Relaxed structures from a DFT study of an O vacancy in amorphous In-Ga-Zn oxide (In:Ga:Zn = 10:1:1)

They can include metastable forms and reference structures, such as a clean host or a free molecule. Learned potentials proposed many of the starting structures, and made any amorphous part.

A periodic cell (Ga6In60O104Zn6, charge +2), relaxed in HSE06:
176
Lattice="13.3499 0 0 0 13.3499 0 0 0 13.3499" pbc="T T T"
O 7.398 3.58 0.089
O 3.661 3.546 0.154
O 10.992 8.349 0.179
O 9.594 5.812 0.361
In 10.344 12.797 0.379
O 11.58 11.018 0.489
Zn 0.566 0.516 0.619
In 7.602 1.466 0.64
O 0.4 3.991 0.637
O 6.226 9.794 0.685
In 4.039 1.47 0.93
In 2.207 4.998 0.951
O 0.648 9.094 1.027
O 3.974 12.589 1.027
In 12.162 2.664 1.088
O 1.342 12.191 1.185
In 12.726 7.384 1.299
O 5.921 5.493 1.38
Zn 13.315 10.921 1.639
O 4.141 7.906 1.683
In 10.447 9.52 1.776
O 8.72 10.459 1.826
In 5.652 11.648 1.752
O 7.193 13.087 1.841
Ga 9.67 6.143 2.126
O 1.184 6.601 2.115
O 5.472 2.424 2.207
In 2.272 8.552 2.199
O 13.207 1.302 2.334
In 7.006 4.082 2.349
In 7.251 9.009 2.418
O 10.181 13.15 2.41
O 10.989 3.299 2.626
O 11.464 6.241 2.632
O 2.903 1.592 2.693
O 8.036 2.263 2.685
O 8.981 7.803 2.668
O 3.233 4.97 2.855
In 4.838 6.356 2.904
In 2.762 12.535 2.91
O 11.845 8.972 3.158
O 2.685 10.412 3.166
In 8.585 12.002 3.189
O 8.638 5.147 3.298
O 12.666 11.696 3.384
In 6.408 1.003 3.506
O 6.594 10.671 3.479
O 4.893 12.781 3.526
In 11.872 0.241 3.579
In 4.078 3.152 3.681
O 0.745 3.906 3.661
In 12.188 4.559 3.83
O 6.265 7.615 3.788
In 1.27 1.912 3.984
In 9.594 2.64 4.011
O 5.66 4.639 4.036
In 1.691 5.843 4.116
O 2.698 7.843 4.183
Zn 11.663 7.427 4.402
In 8.188 6.775 4.67
In 11.685 10.514 4.725
O 7.608 13.084 4.733
O 1.968 13.246 4.694
Ga 2.87 9.584 4.798
O 9.695 11.128 4.829
O 13.06 6.179 4.976
O 10.419 0.959 5.081
O 5.484 2.056 5.059
O 13.043 1.184 5.166
In 5.843 11.814 5.177
O 2.875 2.558 5.4
O 11.031 3.739 5.351
O 8.338 3.081 5.599
O 7.893 8.618 5.598
In 5.875 8.661 5.638
O 4.479 10.135 5.595
O 10.115 6.546 5.678
In 6.439 3.775 5.794
O 2.165 5.259 6.035
O 11.782 8.755 5.955
Zn 4.054 1.102 6.084
O 1.909 10.311 6.161
In 9.098 13.242 6.246
O 7.393 5.635 6.303
In 0.7 12.859 6.274
O 12.649 11.326 6.453
In 11.831 2.155 6.594
In 9.46 4.541 6.567
In 8.839 10.179 6.554
O 4.604 12.73 6.554
In 0.246 9.329 6.945
O 6.97 11.053 6.867
In 0.386 5.797 6.987
O 4.727 7.705 7.017
In 3.12 3.783 7.1
Ga 10.747 7.552 7.124
O 1.369 7.648 7.328
O 5.15 4.231 7.413
In 3.504 11.162 7.401
O 9.899 11.759 7.538
O 7.861 0.525 7.723
O 12.676 0.548 7.729
O 12.916 3.87 7.7
O 10.192 2.711 7.83
In 5.767 6.15 7.8
O 9.639 8.776 7.916
O 12.19 6.897 8.019
O 1.926 12.473 8.019
O 3.973 1.93 8.052
O 9.773 5.395 8.435
In 3.008 7.843 8.505
In 11.715 11.635 8.511
In 6.74 12.329 8.591
O 2.306 4.75 8.761
O 12.994 9.858 8.819
O 7.351 3.588 9.09
O 7.293 6.636 9.06
O 2.95 9.87 9.079
O 4.724 11.982 9.123
In 3.172 0.289 9.229
In 8.651 1.826 9.179
In 11.176 4.009 9.215
In 5.428 2.736 9.402
Ga 13.27 0.791 9.465
In 0.745 3.612 9.471
Ga 8.308 5.129 9.535
O 4.454 6.759 9.559
O 1.565 1.619 9.752
In 9.367 9.398 9.828
In 12.845 7.463 9.937
O 7.889 11.058 9.93
O 6.707 0.941 10.034
In 1.09 10.877 10
O 12.986 12.439 10.02
O 10.02 0.522 10.125
O 12.402 2.327 10.14
O 12.562 5.22 10.248
O 1.598 7.275 10.242
O 10.739 10.845 10.409
O 9.651 3.26 10.598
In 3.061 5.609 10.703
In 6.481 7.451 10.7
Zn 9.314 12.256 10.723
O 4.19 1.248 10.767
O 10.994 8.105 10.756
In 4.188 10.654 10.795
O 4.578 3.998 10.945
O 2.543 11.987 11.049
O 8.582 5.705 11.259
O 5.686 9.261 11.256
O 1.561 4.106 11.356
O 0.252 9.508 11.404
Ga 5.686 0.349 11.469
O 8.292 8.625 11.482
In 10.929 1.719 11.575
In 2.839 2.531 11.726
O 5.624 11.924 11.875
In 11.701 9.873 12.042
In 7.242 10.554 12.104
In 13.021 4.804 12.235
In 9.721 7.234 12.201
O 5.659 6.598 12.313
In 1.554 8.108 12.299
O 3.188 9.419 12.395
In 9.187 4.101 12.524
O 8.9 11.769 12.556
O 11.286 3.598 12.737
O 2.789 6.359 12.742
O 13.179 6.816 12.681
In 5.471 4.58 12.896
O 5.78 1.28 13.027
Zn 2.588 12.315 12.966
O 2.261 1.05 13.06
O 9.42 1.308 13.093
In 4.771 8.306 13.128
O 12.081 0.809 13.18

A periodic cell (Ga6In60O104Zn6, charge +2), relaxed in r2SCAN:
176
Lattice="13.3499 0 0 0 13.3499 0 0 0 13.3499" pbc="T T T"
O 7.335 3.582 0.09
O 10.966 8.262 0.108
O 3.659 3.484 0.172
O 11.491 10.947 0.282
In 10.304 12.737 0.336
O 9.568 5.712 0.416
Zn 0.626 0.483 0.635
In 7.637 1.48 0.638
O 0.282 3.836 0.702
O 6.166 9.776 0.734
O 0.673 9.16 0.945
In 4.095 1.403 0.951
In 12.012 2.516 1.03
O 3.935 12.556 1.092
O 1.396 12.118 1.158
O 5.877 5.598 1.304
Zn 13.217 10.956 1.325
In 12.692 7.424 1.403
O 3.839 7.721 1.455
In 2.069 3.958 1.581
In 10.39 9.456 1.695
O 8.712 10.504 1.726
In 5.718 11.705 1.7
O 7.224 13.15 1.859
O 5.458 2.412 2.239
Ga 9.642 6.128 2.162
O 13.232 1.289 2.314
In 6.988 4.175 2.286
In 2.193 8.567 2.326
O 10.116 13.3 2.315
O 2.761 2.11 2.496
O 1.009 6.848 2.514
In 7.285 9.064 2.48
O 11.019 3.282 2.618
O 9.073 7.844 2.646
O 8.021 2.34 2.677
O 11.429 6.183 2.679
In 4.776 6.472 2.91
O 3.243 4.972 2.977
O 11.911 8.859 2.986
O 12.535 11.743 2.989
In 2.77 12.234 2.962
In 8.646 12.031 3.17
O 8.631 5.132 3.369
O 6.691 10.826 3.432
In 11.815 0.249 3.526
In 6.452 1.029 3.523
O 2.842 10.19 3.491
O 4.868 12.832 3.528
O 0.828 3.918 3.573
O 6.37 7.592 3.588
In 4.177 3.205 3.769
In 12.231 4.543 3.786
In 1.286 1.855 3.974
In 9.563 2.8 3.984
O 5.731 4.681 4.035
O 3.192 7.561 4.142
In 1.724 5.894 4.231
Zn 11.617 7.372 4.362
In 11.929 10.435 4.438
O 9.928 11.007 4.534
O 2.027 13.271 4.591
In 8.062 6.92 4.68
O 7.669 13.121 4.766
O 10.431 1.081 4.983
O 13.016 6.132 5.024
Ga 3.431 9.152 5.003
O 5.508 2.066 5.108
O 13.052 1.169 5.162
In 5.891 11.832 5.158
O 2.848 2.59 5.39
O 11.051 3.811 5.381
O 10.034 6.625 5.644
O 7.961 8.82 5.564
O 8.37 3.003 5.71
In 6.479 3.806 5.81
O 4.767 10.145 5.803
O 13.346 11.117 5.752
O 11.872 8.736 5.856
Zn 4.074 1.13 6.124
O 2.082 5.491 6.228
In 8.99 0.438 6.305
O 7.419 5.672 6.346
In 0.728 12.942 6.28
In 9.116 10.439 6.36
In 9.457 4.658 6.544
O 2.339 9.448 6.498
O 4.603 12.741 6.536
In 11.846 2.15 6.596
O 4.706 7.709 6.784
In 6.345 9.059 6.832
O 7.113 11.084 6.922
In 0.144 5.783 7.039
Ga 10.729 7.7 7.023
In 0.239 9.424 6.954
In 3.045 3.845 7.066
O 9.987 12.145 7.297
O 5.109 4.271 7.374
In 3.537 11.137 7.407
O 12.904 3.813 7.739
O 12.765 0.521 7.763
O 7.606 0.632 7.756
O 10.202 2.478 7.846
In 5.802 6.246 7.758
O 9.855 9.085 7.803
O 3.879 1.952 7.996
O 11.826 6.662 8.034
O 0.868 7.639 8.006
O 1.961 12.467 7.975
In 2.943 7.984 8.143
O 9.524 5.159 8.534
O 12.862 10.482 8.537
O 7.051 8.278 8.67
In 6.751 12.295 8.662
O 2.359 4.677 8.822
In 11.355 11.979 8.887
O 2.857 9.9 9.143
O 4.722 11.942 9.114
In 11.118 3.955 9.225
In 3.244 0.273 9.25
In 8.686 1.609 9.286
In 5.263 2.977 9.265
O 7.291 3.163 9.26
O 4.278 6.947 9.317
Ga 0.033 0.81 9.501
In 0.754 3.657 9.57
O 6.576 5.664 9.578
In 8.909 9.214 9.632
Ga 8.15 4.764 9.707
O 1.674 1.638 9.852
In 12.878 7.329 9.861
In 0.999 11.03 9.9
O 7.684 10.925 10.001
O 10.197 0.246 10.061
O 12.456 2.323 10.119
O 12.572 5.164 10.273
O 12.925 12.599 10.285
O 7.265 0.286 10.395
O 10.372 10.733 10.366
In 6.189 7.471 10.486
O 4.48 1.27 10.634
O 9.674 3.046 10.601
In 3.154 5.702 10.593
O 1.596 7.131 10.665
O 10.964 7.946 10.675
In 4.1 10.65 10.79
Zn 8.973 12.274 10.801
O 4.453 3.978 10.945
O 2.514 12.102 10.984
O 0.072 9.479 11.104
O 8.685 5.483 11.304
O 5.558 9.226 11.35
Ga 5.808 0.231 11.512
In 11.039 1.593 11.517
O 1.639 4.178 11.453
O 8.163 8.48 11.527
In 2.918 2.511 11.675
In 11.484 9.745 11.832
O 4.851 6.542 12.039
O 5.478 11.842 12.013
In 9.673 7.11 12.161
In 7.172 10.458 12.162
In 13.118 4.835 12.311
In 1.355 8.392 12.343
O 3.056 9.595 12.452
In 9.252 3.934 12.605
O 11.367 3.554 12.652
O 8.66 11.91 12.653
In 5.385 4.625 12.88
O 0.006 6.78 12.908
Zn 2.636 12.274 12.932
O 2.316 1.026 13.041
O 5.804 1.202 13.052
O 9.495 1.456 13.092
In 4.684 8.427 13.127
O 12.106 0.691 13.172

A periodic cell (Ga6In60O104Zn6, charge +2), relaxed in HSE06:
176
Lattice="13.3499 0 0 0 13.3499 0 0 0 13.3499" pbc="T T T"
O 7.355 3.589 0.082
O 10.985 8.263 0.121
O 3.658 3.48 0.161
O 11.472 10.951 0.299
O 9.546 5.753 0.386
In 10.282 12.727 0.353
Zn 0.627 0.493 0.633
In 7.64 1.496 0.647
O 0.311 3.767 0.654
O 6.165 9.799 0.734
In 4.108 1.409 0.949
In 12.007 2.513 1.035
O 0.687 9.156 0.974
O 3.95 12.565 1.111
O 1.402 12.129 1.158
O 5.851 5.566 1.3
Zn 13.218 10.96 1.331
In 12.7 7.44 1.424
O 3.848 7.739 1.459
In 2.066 3.932 1.578
In 10.39 9.46 1.684
In 5.733 11.726 1.72
O 8.727 10.515 1.764
O 7.234 13.165 1.874
Ga 9.636 6.161 2.134
O 5.462 2.402 2.244
O 13.234 1.293 2.31
In 6.992 4.182 2.283
In 2.205 8.568 2.337
O 10.132 13.277 2.335
O 2.77 2.114 2.496
In 7.284 9.083 2.466
O 11.023 3.247 2.642
O 0.989 6.9 2.576
O 9.066 7.87 2.624
O 8.019 2.356 2.69
O 11.423 6.177 2.663
In 4.769 6.473 2.895
O 3.229 4.971 2.959
O 11.883 8.872 3.004
O 12.542 11.738 3.018
In 2.776 12.233 2.955
In 8.655 12.034 3.191
O 8.607 5.183 3.331
O 6.691 10.829 3.433
In 11.834 0.25 3.517
In 6.46 1.03 3.531
O 0.81 3.917 3.548
O 6.373 7.593 3.536
O 2.837 10.196 3.492
O 4.882 12.832 3.538
In 4.18 3.207 3.758
In 12.216 4.538 3.781
In 1.29 1.861 3.967
In 9.568 2.759 4.003
O 5.714 4.689 4.015
In 1.723 5.884 4.22
O 3.202 7.565 4.154
Zn 11.629 7.375 4.359
In 11.918 10.443 4.457
O 9.923 11.02 4.579
O 1.997 13.265 4.554
In 8.04 6.935 4.651
O 7.679 13.119 4.774
O 10.426 1.057 4.998
O 13.004 6.109 5.018
Ga 3.416 9.166 5.005
O 13.046 1.182 5.133
O 5.533 2.093 5.097
In 5.901 11.826 5.155
O 2.87 2.586 5.381
O 11.052 3.807 5.381
O 10.02 6.651 5.636
O 7.929 8.808 5.568
O 8.376 3.104 5.683
In 6.479 3.845 5.783
O 4.758 10.152 5.81
O 13.303 11.131 5.798
O 11.879 8.739 5.876
Zn 4.137 1.151 6.147
O 2.061 5.437 6.197
In 9.05 0.319 6.324
O 7.386 5.719 6.325
In 0.732 12.951 6.258
In 9.107 10.389 6.369
In 9.459 4.715 6.496
O 2.331 9.475 6.502
O 4.638 12.743 6.532
In 11.85 2.152 6.584
O 4.691 7.725 6.814
In 6.326 9.067 6.831
O 7.122 11.078 6.924
In 0.146 5.757 7.014
Ga 10.741 7.698 7.025
In 0.24 9.433 6.973
In 3.05 3.832 7.06
O 10.024 12.061 7.327
O 5.108 4.27 7.359
In 3.543 11.164 7.405
O 12.832 0.579 7.717
O 12.895 3.81 7.743
In 5.771 6.239 7.733
O 7.669 0.597 7.751
O 9.814 9.036 7.821
O 10.227 2.399 7.863
O 1.99 12.499 7.94
O 3.897 1.96 8.013
O 11.835 6.636 8.01
O 0.881 7.617 7.975
In 2.936 8.019 8.142
O 9.532 5.093 8.497
O 12.884 10.431 8.592
O 6.993 8.34 8.687
In 6.735 12.311 8.65
O 2.331 4.648 8.804
In 11.345 11.903 8.939
O 2.876 9.917 9.139
O 4.717 11.963 9.111
In 11.107 3.889 9.212
In 3.237 0.282 9.26
In 8.69 1.605 9.285
In 5.262 2.981 9.279
O 7.283 3.163 9.294
O 4.232 6.933 9.317
Ga 0.021 0.814 9.468
O 6.598 5.708 9.532
In 0.737 3.632 9.568
In 8.823 9.258 9.613
Ga 8.149 4.777 9.677
In 12.88 7.223 9.824
O 1.664 1.633 9.856
In 1.007 11.037 9.941
O 7.66 10.964 9.999
O 10.19 0.226 10.082
O 12.445 2.301 10.132
O 12.922 12.599 10.235
O 12.556 5.103 10.282
O 7.239 0.303 10.376
O 10.352 10.681 10.382
In 6.117 7.474 10.454
O 4.467 1.287 10.644
O 9.677 3.02 10.615
In 3.099 5.69 10.562
O 1.534 7.13 10.664
O 11.113 7.903 10.74
In 4.107 10.654 10.789
Zn 8.948 12.287 10.819
O 4.44 4.001 10.935
O 2.532 12.106 10.983
O 8.741 5.497 11.25
O 0.124 9.657 11.271
O 1.636 4.179 11.433
O 5.574 9.228 11.357
Ga 5.801 0.239 11.509
In 11.023 1.58 11.533
O 8.213 8.506 11.509
In 2.912 2.52 11.676
In 11.502 9.741 11.844
O 4.854 6.553 12.036
O 5.473 11.847 11.993
In 9.703 7.13 12.131
In 7.165 10.463 12.164
In 13.114 4.826 12.319
In 1.333 8.394 12.354
O 3.066 9.541 12.415
In 9.249 3.975 12.582
O 11.341 3.562 12.683
O 8.659 11.87 12.66
In 5.358 4.638 12.876
Zn 2.644 12.302 12.937
O 2.337 1.036 13.043
O 0.073 6.736 12.98
O 5.817 1.19 13.06
O 9.481 1.382 13.096
In 4.687 8.43 13.127
O 12.097 0.702 13.178

A periodic cell (Ga6In60O104Zn6, charge +2), relaxed in r2SCAN:
176
Lattice="13.3499 0 0 0 13.3499 0 0 0 13.3499" pbc="T T T"
O 7.416 3.556 0.09
O 3.697 3.587 0.193
O 10.991 8.322 0.175
O 9.592 5.759 0.361
In 10.338 12.709 0.362
Zn 0.676 0.441 0.468
O 11.558 10.967 0.539
In 7.657 1.433 0.607
O 0.31 3.854 0.618
O 6.215 9.781 0.655
In 4.05 1.411 0.911
In 12.111 2.489 0.993
O 0.726 9.055 1.009
O 3.915 12.534 1.019
O 1.329 12.086 1.106
In 12.765 7.375 1.276
O 5.967 5.525 1.457
In 2.07 4.168 1.567
Zn 13.293 10.83 1.62
O 4.282 7.988 1.743
In 5.678 11.643 1.669
In 10.405 9.44 1.817
O 8.683 10.419 1.778
O 7.239 13.055 1.83
Ga 9.674 6.091 2.123
O 5.477 2.386 2.222
O 1.173 6.512 2.157
In 2.321 8.392 2.174
O 13.258 1.204 2.267
In 7.046 4.061 2.344
In 7.2 8.976 2.389
O 10.197 13.124 2.392
O 2.772 2.184 2.465
O 11.037 3.287 2.528
O 8.075 2.232 2.646
O 11.469 6.226 2.604
O 8.968 7.75 2.677
In 2.702 12.302 2.845
In 4.889 6.406 2.988
O 3.319 5.019 3.06
O 11.944 8.931 3.079
O 2.608 10.268 3.174
In 8.615 11.948 3.205
O 8.719 5.057 3.351
O 12.801 11.676 3.409
In 6.44 0.976 3.468
O 0.829 3.897 3.485
O 6.593 10.674 3.484
O 4.849 12.809 3.455
In 11.9 0.193 3.55
In 12.247 4.548 3.709
In 4.185 3.184 3.769
In 1.306 1.849 3.941
In 9.647 2.691 3.921
O 6.323 7.652 3.883
O 5.793 4.619 4.095
In 1.706 5.925 4.178
O 2.796 7.781 4.217
Zn 11.7 7.404 4.343
O 9.762 10.86 4.63
O 2.005 13.22 4.559
In 8.21 6.792 4.687
In 11.787 10.476 4.712
O 7.619 13.078 4.742
Ga 2.829 9.518 4.842
O 13.046 6.119 4.945
O 10.463 1.001 5.003
O 5.524 2.002 5.089
In 5.786 11.848 5.121
O 13.103 1.133 5.157
O 11.085 3.748 5.287
O 2.877 2.509 5.377
O 8.403 2.841 5.643
O 4.419 10.16 5.588
O 10.145 6.544 5.654
In 5.991 8.848 5.742
In 6.517 3.683 5.848
O 7.993 8.579 5.757
O 11.885 8.711 5.884
Zn 4.048 1.107 6.115
O 2.081 5.188 6.052
O 1.831 10.396 6.122
In 0.72 12.764 6.224
In 8.882 0.523 6.264
O 7.507 5.515 6.32
In 11.882 2.155 6.549
In 9.521 4.51 6.524
In 8.889 10.363 6.476
O 4.591 12.745 6.535
O 12.561 11.336 6.571
O 6.878 10.947 6.806
O 4.737 7.733 6.938
In 0.317 5.81 6.978
Ga 10.755 7.644 7.038
In 3.064 3.76 7.097
In 0.207 9.393 7.052
O 1.384 7.663 7.184
O 5.144 4.251 7.408
In 3.5 11.184 7.388
O 9.666 12.154 7.383
O 12.688 0.581 7.748
O 7.498 0.757 7.749
O 12.92 3.844 7.699
In 5.795 6.198 7.725
O 10.172 2.582 7.78
O 9.806 8.99 7.841
O 3.922 1.959 8.018
O 12.111 6.855 7.977
O 1.935 12.546 8.003
O 9.769 5.272 8.436
In 2.99 7.851 8.441
In 11.35 12.225 8.643
In 6.806 12.263 8.558
O 2.361 4.808 8.778
O 7.332 6.613 9.021
O 13.133 9.552 9.029
O 2.988 9.886 9.028
O 4.779 12.022 9.105
O 7.293 3.527 9.23
In 11.185 3.924 9.212
In 3.248 0.28 9.308
In 8.606 1.755 9.266
In 5.271 3 9.316
Ga 0.095 0.842 9.436
In 0.776 3.718 9.519
Ga 8.295 5.096 9.521
O 4.504 6.796 9.499
O 1.699 1.707 9.812
In 9.405 9.415 9.8
O 10.183 0.359 9.938
In 12.833 7.493 9.857
O 7.854 10.924 9.87
In 1.044 10.955 9.974
O 12.982 12.53 10.008
O 12.487 2.328 10.12
O 12.561 5.213 10.235
O 1.584 7.378 10.194
O 7.315 0.354 10.383
O 10.689 10.957 10.381
O 4.518 1.355 10.64
O 9.677 3.082 10.584
In 6.453 7.445 10.643
In 3.05 5.777 10.746
In 4.205 10.697 10.737
O 11.006 8.157 10.758
Zn 9.031 12.37 10.761
O 2.571 12.099 10.944
O 4.508 4.109 10.973
O 8.725 5.624 11.215
O 5.595 9.21 11.245
O 1.616 4.232 11.406
O 8.28 8.583 11.442
Ga 5.838 0.272 11.485
In 11.019 1.597 11.493
In 2.938 2.613 11.704
O 0.331 9.911 11.67
O 5.601 11.864 11.948
In 11.668 9.932 12.006
In 7.217 10.452 12.113
In 9.727 7.215 12.2
In 13.061 4.847 12.263
In 1.535 8.329 12.281
O 5.87 6.607 12.37
In 9.236 4.03 12.511
O 3.069 6.92 12.54
O 3.176 9.819 12.538
O 13.226 6.872 12.625
O 8.854 11.722 12.559
O 11.32 3.534 12.655
O 2.315 1.139 13.012
O 9.488 1.253 13.039
In 5.475 4.654 12.957
Zn 2.634 11.732 12.994
O 12.137 0.68 13.098
O 5.811 1.208 13.051
In 4.676 8.273 13.071

A periodic cell (Ga6In60O104Zn6, charge +2), relaxed in HSE06:
176
Lattice="13.3499 0 0 0 13.3499 0 0 0 13.3499" pbc="T T T"
O 7.416 3.568 0.094
O 10.985 8.33 0.148
O 3.706 3.564 0.191
O 9.58 5.792 0.342
In 10.314 12.709 0.37
Zn 0.686 0.451 0.49
O 11.539 10.977 0.493
In 7.655 1.456 0.627
O 0.321 3.846 0.616
O 6.224 9.802 0.674
In 4.067 1.392 0.916
In 12.113 2.504 1.013
O 0.729 9.065 0.991
O 3.941 12.52 1.049
O 1.361 12.092 1.103
In 12.76 7.393 1.31
O 5.919 5.508 1.462
In 2.08 4.066 1.574
Zn 13.291 10.855 1.557
O 4.234 7.979 1.698
In 5.713 11.663 1.699
In 10.412 9.446 1.778
O 8.717 10.441 1.807
O 7.25 13.085 1.851
Ga 9.666 6.114 2.104
O 5.473 2.374 2.234
In 2.301 8.405 2.192
O 13.264 1.222 2.278
O 1.128 6.605 2.255
In 7.024 4.079 2.351
In 7.226 9.005 2.394
O 10.195 13.154 2.387
O 2.783 2.161 2.475
O 11.046 3.255 2.568
O 11.457 6.205 2.602
O 8.971 7.772 2.65
O 8.062 2.268 2.665
In 2.723 12.268 2.86
O 3.297 4.998 3.028
In 4.846 6.43 2.974
O 11.921 8.906 3.054
O 2.609 10.239 3.218
In 8.641 11.969 3.215
O 8.688 5.098 3.321
O 12.72 11.679 3.304
In 11.903 0.206 3.539
In 6.448 0.984 3.485
O 0.821 3.883 3.48
O 6.635 10.702 3.473
O 4.872 12.805 3.476
In 12.244 4.539 3.72
In 4.189 3.183 3.769
O 6.322 7.658 3.846
In 9.637 2.69 3.945
In 1.314 1.844 3.95
O 5.76 4.636 4.085
In 1.715 5.905 4.18
O 2.922 7.715 4.204
Zn 11.695 7.388 4.341
O 1.953 13.203 4.517
In 8.205 6.801 4.662
In 11.803 10.465 4.651
O 9.792 10.915 4.657
O 7.646 13.096 4.745
Ga 2.945 9.447 4.849
O 13.045 6.103 4.944
O 10.46 1.01 5.007
O 5.555 2.035 5.091
In 5.837 11.842 5.126
O 13.096 1.163 5.167
O 11.084 3.756 5.304
O 2.903 2.496 5.377
O 8.407 2.925 5.646
O 4.517 10.158 5.552
O 10.124 6.552 5.655
O 8.016 8.613 5.688
In 6.023 8.809 5.73
In 6.519 3.738 5.828
O 11.876 8.712 5.871
O 2.044 5.155 6.053
Zn 4.127 1.126 6.151
O 1.982 10.233 6.185
In 0.713 12.832 6.232
In 8.939 0.441 6.278
O 7.476 5.57 6.306
O 12.715 11.285 6.379
In 9.515 4.546 6.513
In 8.925 10.36 6.474
O 4.619 12.73 6.515
In 11.867 2.16 6.564
O 6.948 10.985 6.815
O 4.749 7.76 6.944
In 0.281 5.784 6.967
Ga 10.751 7.663 7.024
In 0.239 9.393 6.993
In 3.065 3.753 7.091
O 1.335 7.614 7.238
O 5.14 4.258 7.402
In 3.516 11.191 7.373
O 9.771 12.122 7.388
O 12.909 3.836 7.717
In 5.748 6.204 7.737
O 12.664 0.563 7.756
O 7.582 0.707 7.757
O 10.183 2.554 7.807
O 9.768 8.97 7.85
O 1.967 12.577 7.947
O 3.938 1.962 8.032
O 12.069 6.826 7.97
O 9.732 5.223 8.438
In 2.956 7.878 8.448
In 6.798 12.259 8.561
O 2.37 4.739 8.793
In 11.286 12.287 8.792
O 7.271 6.567 9.047
O 13.151 9.571 8.965
O 2.997 9.896 9.033
O 4.774 12.028 9.09
In 11.174 3.917 9.222
In 3.239 0.278 9.31
In 8.608 1.766 9.27
In 5.247 3.014 9.332
O 7.269 3.501 9.262
Ga 0.088 0.842 9.436
In 0.758 3.708 9.532
Ga 8.268 5.073 9.528
O 4.453 6.807 9.482
O 1.687 1.698 9.799
In 12.829 7.53 9.791
In 9.399 9.443 9.801
O 7.853 10.941 9.874
O 10.153 0.369 10.012
In 1.041 10.933 9.971
O 13 12.524 10.008
O 12.473 2.31 10.134
O 12.552 5.189 10.247
O 1.543 7.366 10.191
O 7.288 0.371 10.375
O 10.678 10.952 10.425
O 4.497 1.36 10.648
O 9.671 3.087 10.602
In 3.026 5.767 10.722
In 6.45 7.448 10.658
O 11.016 8.159 10.737
In 4.2 10.695 10.72
Zn 8.935 12.418 10.819
O 2.562 12.088 10.918
O 4.5 4.117 10.981
O 8.729 5.63 11.204
O 5.592 9.207 11.249
O 1.611 4.218 11.407
O 8.281 8.586 11.42
Ga 5.823 0.278 11.486
In 11.01 1.63 11.535
O 0.311 9.854 11.622
In 2.937 2.617 11.714
O 5.589 11.863 11.91
In 11.668 9.911 12.002
In 7.192 10.448 12.122
In 9.732 7.223 12.169
In 13.063 4.85 12.27
In 1.512 8.302 12.282
O 5.853 6.611 12.368
In 9.225 4.06 12.514
O 3.059 6.923 12.491
O 3.167 9.811 12.505
O 8.802 11.724 12.592
O 11.303 3.551 12.688
O 13.236 6.843 12.698
O 2.334 1.149 13.026
O 9.461 1.226 13.036
In 5.455 4.666 12.962
Zn 2.665 11.716 13.001
O 12.127 0.709 13.124
O 5.822 1.187 13.064
In 4.647 8.272 13.051
